Relaxed structures: P63/mmc MgMoN2(0001) on P63mc ZnO(11-20)

4 cells of MgMoN2(0001) on 1 of ZnO(11-20), with [1-100] along [0001]; the film is strained by +3.3% and −3.7% in the plane and +0.4% along its normal. The learned potential PET-MAD placed the film on the substrate, for up to three pairs of terminations. DFT then relaxed up to 6 Å on each side of the interface, with the rest of the substrate held and the rest of the film rigid, and the same atoms of each slab alone.

The strained slab of P63/mmc MgMoN2(0001) alone (20 Mg, 20 Mo and 40 N atoms), relaxed in r2SCAN+rVV10:
80
Lattice="5.2019 0 0 0 5.5981 0 0 0 40.32" pbc="T T F"
Mg 0.579 1.309 7.168
Mg 2.512 4.108 7.311
N 1.569 2.69 8.431
N 1.569 5.526 8.431
N 4.221 1.308 8.495
N 4.168 4.108 8.461
Mo 0.725 1.309 9.746
Mo 3.33 2.697 9.694
Mo 0.684 4.108 9.671
Mo 3.33 5.518 9.694
N 4.185 1.309 11.012
N 1.576 2.721 10.993
N 4.18 4.108 10.986
N 1.576 5.494 10.993
Mg 2.453 1.309 12.325
Mg 5.053 2.712 12.33
Mg 2.452 4.108 12.319
Mg 5.053 5.503 12.33
N 0.72 1.309 13.673
N 3.321 2.708 13.673
N 0.72 4.108 13.673
N 3.321 5.507 13.673
Mo 4.18 1.308 14.968
Mo 1.579 2.708 14.968
Mo 4.18 4.107 14.968
Mo 1.579 5.507 14.968
N 0.722 1.307 16.263
N 3.323 2.707 16.263
N 0.722 4.106 16.263
N 3.323 5.506 16.263
Mg 2.45 1.308 17.602
Mg 5.051 2.708 17.602
Mg 2.45 4.107 17.602
Mg 5.051 5.507 17.602
N 4.181 1.308 18.944
N 1.58 2.708 18.944
N 4.181 4.107 18.944
N 1.58 5.507 18.944
Mo 0.722 1.308 20.238
Mo 3.323 2.707 20.238
Mo 0.722 4.107 20.238
Mo 3.323 5.506 20.238
N 4.179 1.308 21.532
N 1.579 2.708 21.532
N 4.179 4.107 21.532
N 1.579 5.506 21.532
Mg 2.45 1.308 22.874
Mg 5.051 2.708 22.874
Mg 2.45 4.107 22.874
Mg 5.051 5.507 22.874
N 0.72 1.309 24.214
N 3.321 2.708 24.214
N 0.72 4.108 24.214
N 3.321 5.507 24.214
Mo 4.18 1.308 25.509
Mo 1.579 2.708 25.509
Mo 4.18 4.107 25.509
Mo 1.579 5.507 25.509
N 0.722 1.307 26.804
N 3.323 2.707 26.804
N 0.722 4.106 26.804
N 3.323 5.506 26.804
Mg 2.46 1.309 28.148
Mg 2.46 4.108 28.148
Mg 5.047 2.708 28.154
Mg 5.047 5.507 28.154
N 1.597 2.707 29.447
N 1.597 5.506 29.447
N 4.162 1.307 29.496
N 4.162 4.106 29.496
Mo 0.735 1.305 30.723
Mo 0.735 4.104 30.723
Mo 3.304 2.704 30.811
Mo 3.304 5.503 30.811
N 4.208 1.305 32.041
N 1.57 2.706 31.97
N 4.208 4.104 32.041
N 1.57 5.505 31.97
Mg 5.133 2.706 33.218
Mg 5.133 5.505 33.218
